Relaxed structures from a DFT study of these cases:
- the reaction Ti* + 4 Hacac(g) → Ti vacancy holding 4 H + Ti(acac)4(g) at a top Ti atom (originally bonded to 5 O) on bare anatase TiO2(101)
- the etch reaction TiO2(s) + 4 Hacac(g) → Ti(acac)4(g) + 2 H2O(g) of bulk TiO2 (I41/amd)
- a top Ti atom (originally bonded to 5 O) carrying 3 acac (the surface has 3 H on its O atoms) on bare anatase TiO2(101)
- a top Ti atom (originally bonded to 5 O) carrying 4 acac (the surface has 4 H on its O atoms) on bare anatase TiO2(101)
- the reaction Ti(acac)3* + Hacac(g) → Ti(acac)4* + H* (on O) at a top Ti atom (originally bonded to 5 O) on bare anatase TiO2(101)
- the reaction Ti(acac)4* + 4 H* (on O) → Ti vacancy holding 4 H + Ti(acac)4(g) at a top Ti atom (originally bonded to 5 O) on bare anatase TiO2(101)

They can include metastable forms and reference structures, such as a clean host or a free molecule. Learned potentials proposed many of the starting structures, and made any amorphous part.

A slab (H4O128Ti63), relaxed in r2SCAN+rVV10 with the first 48 atoms held:
195
Lattice="12.7285 0 0 -3.7716 12.1569 0 0 0 32.5" pbc="T T F"
O 11.499 0.903 6
O 6.255 2.423 6
O 1.01 3.942 6
O 8.494 5.462 6
O 3.249 6.982 6
O -1.995 8.501 6
O 5.488 10.021 6
O 0.244 11.54 6
O 8.688 0.63 6.66
O 3.443 2.15 6.66
O 10.927 3.67 6.66
O 5.682 5.189 6.66
O 0.438 6.709 6.66
O 7.922 8.229 6.66
O 2.677 9.748 6.66
O -2.568 11.268 6.66
Ti 2.732 0.33 6.878
Ti 10.216 1.849 6.878
Ti 4.971 3.369 6.878
Ti -0.273 4.889 6.878
Ti 7.211 6.408 6.878
Ti 1.966 7.928 6.878
Ti 9.45 9.448 6.878
Ti 4.205 10.967 6.878
Ti 12.449 0.203 7.408
O 1.151 1.494 7.402
Ti 7.205 1.722 7.408
O 8.635 3.014 7.402
Ti 1.96 3.242 7.408
O 3.39 4.533 7.402
Ti 9.444 4.762 7.408
O -1.854 6.053 7.402
Ti 4.199 6.281 7.408
O 5.63 7.573 7.402
Ti -1.045 7.801 7.408
O 0.385 9.092 7.402
Ti 6.439 9.32 7.408
O 7.869 10.612 7.402
Ti 1.194 10.84 7.408
O 2.624 12.132 7.402
O 10.98 1.286 8.378
O 5.735 2.806 8.378
O 0.491 4.326 8.378
O 7.974 5.845 8.378
O 2.73 7.365 8.378
O -2.515 8.884 8.378
O 4.969 10.404 8.378
O -0.276 11.924 8.378
O 7.549 1.469 9.45
O 2.305 2.991 9.446
O -0.701 7.548 9.45
O -3.708 12.106 9.446
O 9.787 4.511 9.451
O 4.544 6.027 9.453
O 6.782 9.065 9.45
O 1.539 10.587 9.45
Ti 11.386 0.986 10.322
Ti 6.14 2.506 10.323
Ti 0.898 4.027 10.322
Ti 8.382 5.547 10.324
Ti 3.132 7.071 10.316
Ti -2.109 8.582 10.323
Ti 5.373 10.105 10.324
Ti 0.133 11.619 10.326
O 4.701 1.224 10.377
O -0.545 2.745 10.382
O 6.938 4.265 10.38
O 1.697 5.784 10.382
O 9.176 7.303 10.38
O 3.932 8.823 10.38
O -1.313 10.34 10.377
O 6.172 11.862 10.381
O 2.373 0.593 10.922
O 9.858 2.114 10.923
O 4.615 3.633 10.933
O -0.631 5.152 10.927
O 6.852 6.67 10.936
O 1.609 8.19 10.931
O 9.09 9.709 10.931
O 3.848 11.231 10.935
Ti 8.432 0.824 10.988
Ti 3.186 2.336 10.981
Ti 10.671 3.861 10.988
Ti 5.428 5.377 10.988
Ti 0.179 6.9 10.993
Ti 7.661 8.421 10.988
Ti 2.416 9.943 10.996
Ti -2.824 11.456 10.981
O 12.244 0.356 11.841
O 6.998 1.878 11.846
O 1.758 3.395 11.842
O 9.232 4.916 11.85
O 3.996 6.44 11.847
O -1.254 7.953 11.845
O 6.23 9.472 11.845
O 0.982 10.992 11.847
O 3.529 2.077 12.945
O -2.476 11.205 12.945
O 8.782 0.587 12.955
O 11.006 3.609 12.951
O 5.766 5.127 12.972
O 0.515 6.639 12.955
O 8.004 8.161 12.961
O 2.759 9.687 12.955
Ti 12.595 0.103 13.808
Ti 7.332 1.613 13.812
Ti 2.102 3.133 13.806
Ti 9.579 4.671 13.815
Ti 4.314 6.187 13.785
Ti -0.904 7.697 13.816
Ti 6.586 9.232 13.818
Ti 1.348 10.721 13.833
O 5.917 0.324 13.862
O 0.672 1.848 13.864
O 8.14 3.377 13.886
O 2.915 4.881 13.875
O 10.382 6.412 13.878
O 5.152 7.93 13.893
O -0.09 9.439 13.872
O 7.391 10.975 13.867
O 11.077 1.223 14.416
O 5.819 2.734 14.414
O 0.584 4.255 14.397
O 2.813 7.294 14.389
O -2.423 8.818 14.41
O 5.067 10.351 14.398
O -0.18 11.847 14.414
Ti 4.381 1.445 14.47
Ti -0.858 2.976 14.47
Ti 6.628 4.484 14.489
O 8.063 5.778 14.454
Ti 1.376 6.009 14.486
Ti 8.86 7.545 14.488
Ti 3.64 9.046 14.479
Ti -1.62 10.572 14.466
Ti 5.862 12.1 14.478
O 2.979 2.474 15.34
O 10.469 4.018 15.344
O -3.024 11.605 15.339
O 8.204 0.953 15.352
O 5.194 5.563 15.372
O -0.025 7.052 15.352
O 7.456 8.598 15.357
O 2.23 10.085 15.364
O 4.805 1.121 16.415
O -0.434 2.693 16.415
O 6.98 4.158 16.437
O 1.774 5.688 16.416
O 9.273 7.28 16.437
O 4.005 8.776 16.408
O -1.206 10.262 16.413
O 6.285 11.832 16.429
H 4.68 8.194 16.789
O 9.342 2.501 17.338
Ti 5.437 5.481 17.317
O 6.43 7.033 17.338
Ti 8.567 0.698 17.392
O 1.893 0.936 17.356
Ti 3.359 2.226 17.384
Ti 10.827 3.783 17.385
O 4.15 3.926 17.364
O -1.122 5.508 17.389
Ti 0.347 6.784 17.405
Ti 7.756 8.293 17.417
O 1.171 8.517 17.427
Ti 2.632 9.781 17.427
O 8.599 10.107 17.391
Ti -2.656 11.339 17.381
O 3.41 11.548 17.464
Ti 7.831 3.584 17.843
Ti 5.556 0.553 17.918
Ti 0.344 2.125 17.912
Ti 2.559 5.096 17.917
Ti 10.039 6.69 17.918
Ti -0.424 9.7 17.908
Ti 7.113 11.339 17.936
O 7.084 1.821 18.142
O 9.311 4.852 18.136
O -1.151 7.884 18.142
O 1.098 10.904 18.13
O 12.382 0.322 18.199
O 1.865 3.281 18.191
O 4.019 6.256 18.158
O 6.446 9.538 18.357
H 5.523 9.377 18.629
O 9.545 0.087 18.804
O 4.293 1.496 18.803
O 11.752 3.058 18.784
O 1.258 6.057 18.801
O 8.731 7.581 18.819
O -1.703 10.643 18.791
O 6.554 4.697 18.881
O 3.5 9.121 18.897
H 3.547 8.149 18.959
H 6.869 5.37 19.496

A molecule (C20H28O8Ti), relaxed in r2SCAN+rVV10:
57
C20H28O8Ti
Ti -0.01 0.023 0
O -1.748 -0.064 1.043
C -2.425 0.775 1.714
C -3.777 0.285 2.147
C -2 2.052 2.06
C -0.743 2.552 1.686
C -0.314 3.916 2.157
O 0.089 1.942 0.968
H -3.664 -0.654 2.689
H -4.301 1.008 2.769
H -4.373 0.071 1.257
H -2.646 2.669 2.667
H -1.082 4.415 2.745
H 0.594 3.815 2.755
H -0.059 4.528 1.29
O 1.286 1.176 -1.053
C 1.173 2.235 -1.745
C 2.477 2.84 -2.18
C -0.03 2.828 -2.11
C -1.274 2.297 -1.735
C -2.539 2.947 -2.226
O -1.433 1.29 -1
H 3.044 3.125 -1.292
H 2.339 3.711 -2.817
H 3.066 2.087 -2.707
H -0.007 3.709 -2.735
H -3.157 3.216 -1.367
H -3.105 2.222 -2.813
H -2.347 3.832 -2.83
O 1.74 -1.114 -0.483
C 2.512 -1.821 0.215
C 3.524 -2.631 -0.548
C 2.481 -1.874 1.617
C 1.657 -1.028 2.348
C 1.708 -1.019 3.848
O 0.838 -0.201 1.835
H 2.997 -3.288 -1.242
H 4.139 -1.958 -1.149
H 4.163 -3.222 0.105
H 3.18 -2.513 2.138
H 2.457 -1.702 4.242
H 1.914 -0.005 4.196
H 0.724 -1.294 4.233
O -0.436 -0.767 -1.825
C -0.424 -1.939 -2.318
C -0.454 -1.994 -3.817
C -0.412 -3.108 -1.566
C -0.479 -3.068 -0.165
C -0.624 -4.344 0.619
O -0.44 -2.011 0.515
H -1.315 -1.433 -4.181
H -0.494 -3.014 -4.194
H 0.438 -1.497 -4.203
H -0.448 -4.062 -2.071
H -1.538 -4.295 1.213
H 0.21 -4.423 1.319
H -0.651 -5.225 -0.019

A slab (H4O128Ti63), relaxed in r2SCAN+rVV10 with the first 48 atoms held:
195
Lattice="12.7285 0 0 -3.7716 12.1569 0 0 0 32.5" pbc="T T F"
O 11.499 0.903 6
O 6.255 2.423 6
O 1.01 3.942 6
O 8.494 5.462 6
O 3.249 6.982 6
O -1.995 8.501 6
O 5.488 10.021 6
O 0.244 11.54 6
O 8.688 0.63 6.66
O 3.443 2.15 6.66
O 10.927 3.67 6.66
O 5.682 5.189 6.66
O 0.438 6.709 6.66
O 7.922 8.229 6.66
O 2.677 9.748 6.66
O -2.568 11.268 6.66
Ti 2.732 0.33 6.878
Ti 10.216 1.849 6.878
Ti 4.971 3.369 6.878
Ti -0.273 4.889 6.878
Ti 7.211 6.408 6.878
Ti 1.966 7.928 6.878
Ti 9.45 9.448 6.878
Ti 4.205 10.967 6.878
Ti 12.449 0.203 7.408
O 1.151 1.494 7.402
Ti 7.205 1.722 7.408
O 8.635 3.014 7.402
Ti 1.96 3.242 7.408
O 3.39 4.533 7.402
Ti 9.444 4.762 7.408
O -1.854 6.053 7.402
Ti 4.199 6.281 7.408
O 5.63 7.573 7.402
Ti -1.045 7.801 7.408
O 0.385 9.092 7.402
Ti 6.439 9.32 7.408
O 7.869 10.612 7.402
Ti 1.194 10.84 7.408
O 2.624 12.132 7.402
O 10.98 1.286 8.378
O 5.735 2.806 8.378
O 0.491 4.326 8.378
O 7.974 5.845 8.378
O 2.73 7.365 8.378
O -2.515 8.884 8.378
O 4.969 10.404 8.378
O -0.276 11.924 8.378
O 2.305 2.99 9.446
O 9.787 4.51 9.45
O 4.544 6.028 9.449
O 6.783 9.066 9.449
O -3.707 12.106 9.446
O 7.549 1.47 9.45
O -0.702 7.548 9.45
O 1.538 10.587 9.453
Ti 11.386 0.987 10.322
Ti 6.142 2.508 10.323
Ti 0.897 4.026 10.322
Ti 8.38 5.546 10.323
Ti 3.135 7.066 10.323
Ti -2.109 8.583 10.323
Ti 5.374 10.105 10.323
Ti 0.133 11.622 10.325
O 4.701 1.224 10.378
O -0.545 2.744 10.381
O 6.939 4.264 10.38
O 1.695 5.783 10.382
O 9.177 7.303 10.38
O 3.931 8.824 10.38
O -1.31 10.34 10.378
O 6.173 11.862 10.381
O 2.375 0.593 10.924
O 9.859 2.113 10.925
O 4.614 3.633 10.928
O -0.631 5.151 10.926
O 6.853 6.671 10.934
O 1.608 8.19 10.934
O 9.092 9.711 10.928
O 3.848 11.23 10.934
Ti 8.431 0.822 10.99
Ti 3.186 2.338 10.981
Ti 10.67 3.861 10.987
Ti 5.423 5.381 10.988
Ti 0.18 6.899 10.99
Ti 7.662 8.42 10.987
Ti 2.419 9.939 10.994
Ti -2.824 11.456 10.98
O 12.247 0.355 11.842
O 6.996 1.877 11.847
O 1.756 3.391 11.842
O 9.235 4.917 11.847
O 3.996 6.437 11.843
O -1.254 7.955 11.847
O 6.23 9.47 11.843
O 0.985 10.995 11.852
O 3.534 2.08 12.948
O -2.474 11.202 12.948
O 8.78 0.581 12.953
O 11.008 3.61 12.951
O 5.764 5.121 12.96
O 0.513 6.635 12.954
O 8.011 8.171 12.959
O 2.759 9.687 12.957
Ti 12.597 0.103 13.808
Ti 7.343 1.623 13.813
Ti 2.1 3.131 13.808
Ti 9.575 4.666 13.812
Ti 4.329 6.164 13.815
Ti -0.909 7.699 13.813
Ti 6.59 9.233 13.814
Ti 1.345 10.73 13.815
O 5.921 0.322 13.874
O 0.675 1.845 13.868
O 8.147 3.374 13.881
O 2.907 4.879 13.867
O 10.385 6.412 13.882
O 5.151 7.926 13.886
O -0.088 9.443 13.874
O 7.396 10.971 13.867
O 11.078 1.221 14.403
O 5.827 2.734 14.425
O 0.582 4.251 14.403
O 8.059 5.782 14.423
O 2.814 7.287 14.396
O -2.419 8.818 14.425
O 5.068 10.347 14.396
O -0.177 11.851 14.412
Ti 4.387 1.45 14.47
Ti -0.861 2.977 14.472
Ti 6.617 4.497 14.489
Ti 1.378 6.008 14.477
Ti 8.859 7.541 14.489
Ti 3.653 9.029 14.467
Ti -1.619 10.574 14.469
Ti 5.864 12.097 14.477
O 8.22 0.967 15.349
O 2.987 2.485 15.346
O 10.464 4.011 15.345
O -0.023 7.056 15.35
O -3.022 11.605 15.346
O 5.195 5.535 15.356
O 7.447 8.591 15.356
O 2.233 10.076 15.372
O 4.797 1.129 16.419
O -0.448 2.672 16.413
O 7.008 4.218 16.431
O 1.761 5.68 16.42
O 9.242 7.25 16.431
O 4.019 8.76 16.402
O -1.191 10.278 16.419
O 6.292 11.829 16.42
H 4.751 8.22 16.743
O 6.363 7.032 17.343
Ti 2.609 9.799 17.345
Ti 8.574 0.727 17.385
O 1.903 0.94 17.376
Ti 3.354 2.227 17.387
O 9.367 2.479 17.385
Ti 10.801 3.763 17.387
O 4.106 3.99 17.395
Ti 5.581 5.363 17.415
O -1.126 5.513 17.385
Ti 0.312 6.789 17.385
Ti 7.726 8.273 17.415
O 1.16 8.527 17.414
O 8.599 10.09 17.395
Ti -2.668 11.33 17.386
O 3.394 11.558 17.414
Ti 5.574 0.568 17.913
Ti 0.318 2.108 17.912
Ti 7.78 3.644 17.918
Ti 2.484 5.063 17.928
Ti 10.02 6.683 17.918
Ti -0.426 9.701 17.913
Ti 7.095 11.321 17.928
O 7.08 1.806 18.128
O 9.319 4.854 18.132
O -1.162 7.896 18.128
O 12.375 0.308 18.193
O 1.838 3.283 18.193
O 1.139 10.881 18.171
O 4.002 6.238 18.328
O 6.422 9.522 18.328
H 3.892 7.179 18.581
H 5.491 9.349 18.581
O 9.528 0.054 18.8
O 4.295 1.51 18.797
O 11.756 3.059 18.788
O 6.524 4.611 18.806
O 1.238 6.077 18.8
O 8.723 7.596 18.806
O 3.599 9.068 18.822
O -1.704 10.644 18.797
H 3.292 9.295 19.707

A slab (H4O128Ti63), relaxed in r2SCAN+rVV10 with the first 48 atoms held:
195
Lattice="12.7285 0 0 -3.7716 12.1569 0 0 0 32.5" pbc="T T F"
O 11.499 0.903 6
O 6.255 2.423 6
O 1.01 3.942 6
O 8.494 5.462 6
O 3.249 6.982 6
O -1.995 8.501 6
O 5.488 10.021 6
O 0.244 11.54 6
O 8.688 0.63 6.66
O 3.443 2.15 6.66
O 10.927 3.67 6.66
O 5.682 5.189 6.66
O 0.438 6.709 6.66
O 7.922 8.229 6.66
O 2.677 9.748 6.66
O -2.568 11.268 6.66
Ti 2.732 0.33 6.878
Ti 10.216 1.849 6.878
Ti 4.971 3.369 6.878
Ti -0.273 4.889 6.878
Ti 7.211 6.408 6.878
Ti 1.966 7.928 6.878
Ti 9.45 9.448 6.878
Ti 4.205 10.967 6.878
Ti 12.449 0.203 7.408
O 1.151 1.494 7.402
Ti 7.205 1.722 7.408
O 8.635 3.014 7.402
Ti 1.96 3.242 7.408
O 3.39 4.533 7.402
Ti 9.444 4.762 7.408
O -1.854 6.053 7.402
Ti 4.199 6.281 7.408
O 5.63 7.573 7.402
Ti -1.045 7.801 7.408
O 0.385 9.092 7.402
Ti 6.439 9.32 7.408
O 7.869 10.612 7.402
Ti 1.194 10.84 7.408
O 2.624 12.132 7.402
O 10.98 1.286 8.378
O 5.735 2.806 8.378
O 0.491 4.326 8.378
O 7.974 5.845 8.378
O 2.73 7.365 8.378
O -2.515 8.884 8.378
O 4.969 10.404 8.378
O -0.276 11.924 8.378
O 2.304 2.991 9.446
O 4.543 6.03 9.448
O 6.781 9.067 9.448
O -3.708 12.106 9.446
O 7.549 1.468 9.451
O 9.787 4.51 9.45
O -0.7 7.548 9.451
O 1.542 10.584 9.459
Ti 11.387 0.985 10.323
Ti 6.14 2.506 10.322
Ti 0.898 4.026 10.323
Ti 8.378 5.548 10.323
Ti 3.134 7.071 10.323
Ti -2.109 8.586 10.322
Ti 5.369 10.105 10.323
Ti 0.149 11.61 10.317
O 4.703 1.223 10.379
O -0.546 2.745 10.378
O 6.939 4.264 10.379
O 1.695 5.783 10.382
O 9.178 7.303 10.379
O 3.933 8.822 10.387
O -1.309 10.339 10.379
O 6.173 11.861 10.382
O 2.373 0.594 10.923
O 9.859 2.113 10.928
O 4.614 3.633 10.925
O -0.631 5.151 10.928
O 6.853 6.671 10.929
O 1.609 8.189 10.94
O 9.092 9.71 10.925
O 3.85 11.23 10.94
Ti 8.432 0.822 10.988
Ti 3.185 2.331 10.978
Ti 10.67 3.859 10.983
Ti 5.422 5.378 10.98
Ti 0.18 6.897 10.988
Ti 7.664 8.421 10.98
Ti 2.423 9.935 11.037
Ti -2.817 11.461 10.978
O 12.248 0.359 11.843
O 7 1.88 11.848
O 1.752 3.389 11.843
O 9.234 4.917 11.849
O 3.995 6.437 11.846
O -1.255 7.95 11.848
O 6.23 9.471 11.845
O 0.98 10.999 11.848
O 3.536 2.09 12.944
O -2.483 11.197 12.944
O 8.781 0.577 12.957
O 11.01 3.609 12.95
O 5.769 5.125 12.954
O 0.517 6.636 12.957
O 8.008 8.165 12.954
O 2.754 9.691 12.981
Ti 12.595 0.097 13.807
Ti 7.338 1.622 13.809
Ti 2.105 3.135 13.807
Ti 9.573 4.668 13.808
Ti 4.325 6.184 13.808
Ti -0.91 7.705 13.809
Ti 6.57 9.23 13.808
Ti 1.372 10.71 13.817
O 5.923 0.327 13.866
O 0.679 1.842 13.873
O 8.149 3.374 13.882
O 2.904 4.884 13.863
O 10.386 6.41 13.882
O 5.155 7.922 13.9
O -0.092 9.44 13.866
O 7.39 10.973 13.863
O 11.08 1.22 14.409
O 5.829 2.733 14.426
O 0.584 4.25 14.408
O 8.062 5.781 14.436
O 2.816 7.286 14.422
O -2.417 8.816 14.426
O 5.069 10.345 14.422
O -0.191 11.862 14.384
Ti 4.386 1.435 14.456
Ti -0.856 2.974 14.461
Ti 6.612 4.497 14.47
Ti 1.381 6.007 14.474
Ti 8.859 7.546 14.47
Ti -1.605 10.579 14.456
Ti 5.866 12.095 14.474
Ti 3.656 9.027 14.606
O 2.996 2.487 15.346
O 10.468 4.008 15.346
O -3.022 11.595 15.347
O 8.22 0.965 15.356
O 5.193 5.521 15.353
O -0.02 7.058 15.356
O 7.46 8.598 15.353
O 2.178 10.116 15.388
O 4.788 1.096 16.409
O -0.445 2.67 16.414
O 6.998 4.202 16.43
O 1.758 5.671 16.427
O 9.255 7.265 16.43
O 4.001 8.773 16.424
O -1.162 10.296 16.409
O 6.299 11.834 16.426
H 5.549 7.632 16.834
O 6.257 7.11 17.273
Ti 2.725 9.713 17.331
Ti 8.556 0.72 17.367
O 1.918 0.929 17.366
Ti 3.358 2.184 17.374
O 9.363 2.489 17.379
Ti 10.8 3.763 17.366
O 4.129 3.972 17.392
Ti 5.518 5.241 17.407
O -1.137 5.513 17.379
Ti 0.313 6.809 17.367
Ti 7.824 8.37 17.407
O 1.186 8.508 17.431
O 8.624 10.073 17.393
Ti -2.625 11.34 17.374
O 3.42 11.54 17.431
Ti 5.569 0.516 17.901
Ti 0.311 2.113 17.917
Ti 7.794 3.629 17.904
Ti 2.452 5.067 17.947
Ti 10.038 6.675 17.904
Ti -0.377 9.722 17.901
Ti 7.081 11.35 17.947
O 7.08 1.803 18.11
O 9.312 4.859 18.123
O -1.158 7.897 18.11
O 12.395 0.3 18.185
O 1.852 3.266 18.185
O 1.125 10.892 18.182
O 3.992 6.212 18.322
O 6.444 9.539 18.323
H 3.915 7.163 18.553
H 5.513 9.332 18.553
O 9.541 0.083 18.806
O 4.304 1.501 18.782
O 11.756 3.059 18.783
O 6.519 4.623 18.79
O 1.214 6.057 18.806
O 8.71 7.597 18.79
O -1.693 10.638 18.782
O 3.622 9.051 18.893
H 3.312 9.278 19.776

A slab (H4O128Ti63), relaxed in r2SCAN+rVV10 with the first 48 atoms held:
195
Lattice="12.7285 0 0 -3.7716 12.1569 0 0 0 32.5" pbc="T T F"
O 11.499 0.903 6
O 6.255 2.423 6
O 1.01 3.942 6
O 8.494 5.462 6
O 3.249 6.982 6
O -1.995 8.501 6
O 5.488 10.021 6
O 0.244 11.54 6
O 8.688 0.63 6.66
O 3.443 2.15 6.66
O 10.927 3.67 6.66
O 5.682 5.189 6.66
O 0.438 6.709 6.66
O 7.922 8.229 6.66
O 2.677 9.748 6.66
O -2.568 11.268 6.66
Ti 2.732 0.33 6.878
Ti 10.216 1.849 6.878
Ti 4.971 3.369 6.878
Ti -0.273 4.889 6.878
Ti 7.211 6.408 6.878
Ti 1.966 7.928 6.878
Ti 9.45 9.448 6.878
Ti 4.205 10.967 6.878
Ti 12.449 0.203 7.408
O 1.151 1.494 7.402
Ti 7.205 1.722 7.408
O 8.635 3.014 7.402
Ti 1.96 3.242 7.408
O 3.39 4.533 7.402
Ti 9.444 4.762 7.408
O -1.854 6.053 7.402
Ti 4.199 6.281 7.408
O 5.63 7.573 7.402
Ti -1.045 7.801 7.408
O 0.385 9.092 7.402
Ti 6.439 9.32 7.408
O 7.869 10.612 7.402
Ti 1.194 10.84 7.408
O 2.624 12.132 7.402
O 10.98 1.286 8.378
O 5.735 2.806 8.378
O 0.491 4.326 8.378
O 7.974 5.845 8.378
O 2.73 7.365 8.378
O -2.515 8.884 8.378
O 4.969 10.404 8.378
O -0.276 11.924 8.378
O 2.303 2.99 9.444
O 4.545 6.029 9.449
O 6.781 9.066 9.449
O -3.709 12.106 9.445
O 7.551 1.471 9.453
O 9.788 4.509 9.453
O -0.7 7.548 9.453
O 1.539 10.586 9.452
Ti 11.383 0.986 10.322
Ti 6.144 2.507 10.324
Ti 0.895 4.024 10.321
Ti 8.38 5.544 10.325
Ti 3.141 7.07 10.322
Ti -2.115 8.585 10.313
Ti 5.372 10.108 10.323
Ti 0.135 11.619 10.328
O 4.702 1.223 10.378
O -0.546 2.745 10.381
O 6.941 4.263 10.382
O 1.693 5.785 10.38
O 9.177 7.303 10.38
O 3.931 8.826 10.38
O -1.312 10.337 10.377
O 6.171 11.864 10.381
O 2.373 0.592 10.921
O 9.859 2.114 10.933
O 4.614 3.634 10.922
O -0.631 5.151 10.929
O 6.853 6.671 10.934
O 1.609 8.19 10.942
O 9.09 9.709 10.924
O 3.847 11.233 10.935
Ti 8.429 0.823 10.997
Ti 3.189 2.336 10.976
Ti 10.669 3.861 10.992
Ti 5.423 5.379 10.992
Ti 0.19 6.894 10.99
Ti 7.659 8.42 10.988
Ti 2.416 9.943 11
Ti -2.824 11.457 10.979
O 12.243 0.354 11.84
O 1.756 3.395 11.84
O 3.996 6.437 11.84
O -1.258 7.953 11.849
O 6.229 9.476 11.843
O 0.98 10.99 11.849
O 6.995 1.878 11.85
O 9.236 4.917 11.851
O 3.536 2.084 12.935
O -2.481 11.202 12.943
O 8.777 0.581 12.964
O 11.012 3.615 12.96
O 5.76 5.121 12.964
O 0.507 6.634 12.963
O 8.004 8.172 12.957
O 2.765 9.699 12.959
Ti 12.589 0.102 13.804
Ti 7.34 1.623 13.82
Ti 2.095 3.121 13.801
Ti 9.57 4.663 13.817
Ti 4.349 6.181 13.813
Ti -0.931 7.709 13.77
Ti 6.583 9.239 13.815
Ti 1.353 10.718 13.838
O 5.923 0.319 13.872
O 0.663 1.85 13.853
O 8.147 3.374 13.887
O 2.909 4.88 13.878
O 10.384 6.411 13.886
O 5.154 7.934 13.885
O -0.091 9.432 13.875
O 7.388 10.98 13.865
O 11.075 1.225 14.414
O 5.82 2.736 14.42
O 0.591 4.25 14.433
O 8.056 5.783 14.416
O 2.813 7.298 14.361
O -2.426 8.818 14.411
O 5.067 10.35 14.417
O -0.182 11.846 14.395
Ti 4.387 1.442 14.456
Ti -0.862 2.977 14.482
Ti 6.613 4.497 14.51
Ti 1.413 5.995 14.469
Ti 8.85 7.542 14.486
Ti 3.639 9.039 14.484
Ti -1.62 10.577 14.464
Ti 5.858 12.101 14.494
O 2.963 2.445 15.324
O -3.024 11.605 15.338
O 8.212 0.968 15.363
O 10.464 4.016 15.358
O 5.201 5.564 15.36
O -0.043 7.055 15.364
O 7.452 8.605 15.352
O 2.219 10.063 15.374
O 4.796 1.107 16.4
O -0.45 2.668 16.426
O 7.013 4.206 16.422
O 1.806 5.779 16.418
O 9.231 7.248 16.424
O 3.994 8.736 16.41
O -1.195 10.274 16.411
O 6.295 11.844 16.436
H 4.686 8.162 16.777
Ti 0.259 6.829 17.244
O 4.097 3.939 17.253
O 6.39 7.048 17.334
Ti 8.578 0.734 17.403
O 1.893 0.927 17.351
Ti 3.331 2.177 17.367
O 9.375 2.48 17.411
Ti 10.794 3.757 17.392
O -1.117 5.509 17.408
Ti 7.72 8.286 17.409
Ti 2.656 9.782 17.437
O 8.596 10.108 17.382
Ti -2.677 11.315 17.378
Ti 5.528 5.414 17.453
O 1.179 8.477 17.49
O 3.413 11.534 17.454
Ti 2.658 5.054 17.839
Ti 5.57 0.554 17.899
Ti 0.341 2.124 17.923
Ti 7.75 3.653 17.918
Ti 9.997 6.682 17.913
Ti -0.415 9.714 17.91
Ti 7.102 11.345 17.949
O 7.073 1.805 18.112
O 9.312 4.858 18.128
O -1.167 7.889 18.075
O 1.107 10.896 18.125
O 12.388 0.32 18.213
O 1.875 3.271 18.201
O 4.001 6.187 18.271
O 6.437 9.542 18.347
H 5.517 9.38 18.633
O 9.538 0.075 18.818
O 4.293 1.501 18.779
O -0.932 3.107 18.803
O 6.491 4.609 18.811
O 8.735 7.615 18.805
O -1.708 10.627 18.791
O 1.153 5.914 18.862
O 3.534 9.13 18.905
H 3.584 8.161 18.991
H 0.543 5.298 19.291
